Relaxed structures: P63mc BeO(10-10) on I4/mmm Ba3In2O6(001)

3 cells of BeO(10-10) on 2 of Ba3In2O6(001), with [0001] along [010]; the film is strained by +4.0% and −4.0% in the plane and −0.2% along its normal. The learned potential PET-MAD placed the film on the substrate, for up to three pairs of terminations. DFT then relaxed up to 6 Å on each side of the interface, with the rest of the substrate held and the rest of the film rigid, and the same atoms of each slab alone.

The interface (18 Ba, 42 Be, 12 In and 78 O atoms), relaxed in r2SCAN+rVV10:
150
Lattice="4.1927 0 0 0 8.3855 0 0 0 60.48" pbc="T T F"
O 2.092 2.101 6.963
O 2.092 6.294 6.963
Ba 0.002 4.19 7.284
Ba 0.002 8.383 7.284
In 2.096 2.098 9.022
In 2.096 6.29 9.022
O 2.096 0.001 9.422
O 4.192 2.096 9.42
O 2.096 4.193 9.422
O 4.192 6.288 9.42
Ba 4.192 4.191 11.231
Ba 4.192 8.384 11.231
O 2.096 0 13.044
O 0 2.096 13.044
O 2.096 4.193 13.044
O 0 6.289 13.044
In 2.096 2.096 13.438
In 2.096 6.289 13.438
Ba 0 0 15.183
Ba 0 4.193 15.183
O 2.096 2.096 15.52
O 2.096 6.289 15.52
O 0 0 17.729
O 0 4.193 17.729
Ba 2.096 2.096 18.066
Ba 2.096 6.289 18.066
In 0 0 19.811
In 0 4.193 19.811
O 2.096 0 20.205
O 0 2.096 20.205
O 2.096 4.193 20.205
O 0 6.289 20.205
Ba 2.096 2.096 22.011
Ba 2.096 6.289 22.011
O 2.096 0 23.817
O 0 2.096 23.817
O 2.096 4.193 23.817
O 0 6.289 23.817
In 0 0 24.211
In 0 4.193 24.211
Ba 2.096 2.096 25.955
Ba 2.096 6.289 25.955
O 0 0 26.293
O 0 4.193 26.293
O 2.096 2.096 28.501
O 2.096 6.289 28.501
Ba 0 0 28.839
Ba 0 4.193 28.839
In 2.096 2.096 30.583
In 2.096 6.289 30.583
O 2.096 0 30.977
O 0 2.096 30.977
O 2.096 4.193 30.977
O 0 6.289 30.977
Ba 4.189 0 32.773
Ba 4.19 4.192 32.788
O 2.086 -0.001 34.492
O 4.19 2.128 34.577
O 4.19 6.256 34.576
O 2.063 4.192 34.732
In 2.09 2.049 35.023
In 2.09 6.336 35.022
Ba 4.128 4.192 36.607
Ba 4.179 8.384 36.745
O 2.243 1.898 37.093
O 2.243 6.484 37.093
Be 1.967 1.517 38.724
Be 1.967 6.865 38.724
O 0.409 1.402 38.947
O 0.409 6.979 38.947
O 0.45 4.191 39.026
Be 1.923 4.191 39.334
O 2.508 8.383 39.458
Be 4.124 8.383 39.648
Be 4.131 2.743 39.668
O 2.521 2.805 39.66
O 2.521 5.577 39.659
Be 4.13 5.639 39.668
Be 2.022 8.384 41.103
Be 2.025 2.752 41.249
Be 2.025 5.63 41.249
O 0.411 8.383 41.219
O 0.418 2.784 41.255
O 0.418 5.597 41.255
O 2.513 1.373 41.945
O 2.513 7.009 41.944
Be 4.129 1.381 41.976
O 2.509 4.191 41.96
Be 4.127 4.191 41.982
Be 4.128 7 41.976
O 0.414 1.394 43.542
Be 2.025 1.397 43.526
O 0.414 4.189 43.542
Be 2.025 4.192 43.526
O 0.414 6.984 43.542
Be 2.025 6.987 43.526
Be 4.122 0 44.298
O 2.511 2.792 44.283
Be 4.122 2.795 44.298
O 2.511 5.587 44.283
Be 4.122 5.59 44.298
O 2.511 8.382 44.283
Be 2.025 0 45.849
Be 2.025 2.795 45.849
Be 2.025 5.59 45.849
O 0.414 2.792 45.865
O 0.414 5.587 45.865
O 0.414 8.382 45.865
O 2.511 1.394 46.606
Be 4.122 1.397 46.621
O 2.511 4.19 46.606
Be 4.122 4.192 46.621
O 2.511 6.985 46.606
Be 4.122 6.987 46.621
O 0.414 1.394 48.188
Be 2.025 1.397 48.172
O 0.414 4.189 48.188
Be 2.025 4.192 48.172
O 0.414 6.984 48.188
Be 2.025 6.987 48.172
Be 4.122 0 48.944
O 2.511 2.792 48.929
Be 4.122 2.795 48.944
O 2.511 5.587 48.929
Be 4.122 5.59 48.944
O 2.511 8.382 48.929
O 0.418 2.793 50.509
Be 2.037 2.793 50.503
O 0.418 5.588 50.509
Be 2.037 5.588 50.503
O 0.418 8.383 50.509
Be 2.037 8.383 50.503
O 2.515 1.396 51.237
Be 4.114 1.396 51.218
O 2.515 4.191 51.237
Be 4.114 4.191 51.218
O 2.515 6.986 51.237
Be 4.114 6.986 51.218
O 0.419 1.396 52.839
O 0.419 4.191 52.839
O 0.419 6.986 52.839
Be 2.042 1.397 52.901
Be 2.042 4.192 52.901
Be 2.042 6.987 52.901
Be 4.007 2.794 53.306
Be 4.007 5.589 53.306
Be 4.007 8.384 53.306
O 2.527 2.794 53.528
O 2.527 5.589 53.528
O 2.527 8.384 53.528

The strained slab of P63mc BeO(10-10) alone (42 Be and 42 O atoms), relaxed in r2SCAN+rVV10:
84
Lattice="4.1927 0 0 0 8.3855 0 0 0 28" pbc="T T F"
O 0.42 1.396 6.697
O 0.42 4.191 6.697
O 0.42 6.986 6.697
Be 1.897 1.396 6.91
Be 1.897 4.191 6.91
Be 1.897 6.986 6.91
Be 4.126 2.793 7.316
Be 4.126 5.588 7.316
Be 4.126 8.383 7.316
O 2.501 2.793 7.385
O 2.501 5.588 7.385
O 2.501 8.383 7.385
O 0.406 2.792 8.993
Be 2.008 2.793 9.009
O 0.407 5.588 8.993
Be 2.008 5.588 9.009
O 0.406 8.383 8.993
Be 2.007 8.383 9.009
O 2.502 1.395 9.722
Be 4.124 1.395 9.726
O 2.502 4.19 9.722
Be 4.124 4.19 9.726
O 2.502 6.986 9.722
Be 4.124 6.985 9.726
O 0.404 1.393 11.306
Be 2.016 1.396 11.291
O 0.404 4.189 11.306
Be 2.016 4.192 11.291
O 0.404 6.984 11.306
Be 2.016 6.987 11.291
O 2.501 2.791 12.047
O 2.501 5.587 12.047
O 2.501 8.382 12.047
Be 4.112 2.794 12.063
Be 4.112 5.589 12.063
Be 4.112 8.384 12.063
O 0.404 2.791 13.629
Be 2.016 2.794 13.614
O 0.404 5.586 13.629
Be 2.016 5.589 13.614
O 0.404 8.381 13.629
Be 2.016 8.384 13.614
O 2.501 1.394 14.37
Be 4.112 1.397 14.386
O 2.501 4.189 14.37
Be 4.112 4.192 14.386
O 2.501 6.984 14.37
Be 4.112 6.987 14.386
Be 2.016 1.396 15.936
Be 2.016 4.192 15.936
Be 2.016 6.987 15.936
O 0.404 1.393 15.952
O 0.404 4.189 15.952
O 0.404 6.984 15.952
O 2.501 2.791 16.693
Be 4.112 2.794 16.709
O 2.501 5.587 16.693
Be 4.112 5.589 16.709
O 2.501 8.382 16.693
Be 4.112 8.384 16.709
O 0.409 2.792 18.273
Be 2.028 2.792 18.267
O 0.409 5.588 18.273
Be 2.028 5.588 18.267
O 0.409 8.383 18.273
Be 2.028 8.383 18.267
O 2.505 1.395 19.002
Be 4.105 1.395 18.982
O 2.505 4.19 19.002
Be 4.105 4.191 18.982
O 2.505 6.985 19.002
Be 4.105 6.986 18.982
O 0.409 1.395 20.604
O 0.409 4.191 20.604
O 0.409 6.986 20.604
Be 2.033 1.396 20.666
Be 2.033 4.191 20.666
Be 2.033 6.986 20.666
Be 3.997 2.793 21.071
Be 3.997 5.588 21.071
Be 3.997 8.384 21.071
O 2.518 2.793 21.292
O 2.518 5.588 21.292
O 2.518 8.384 21.292
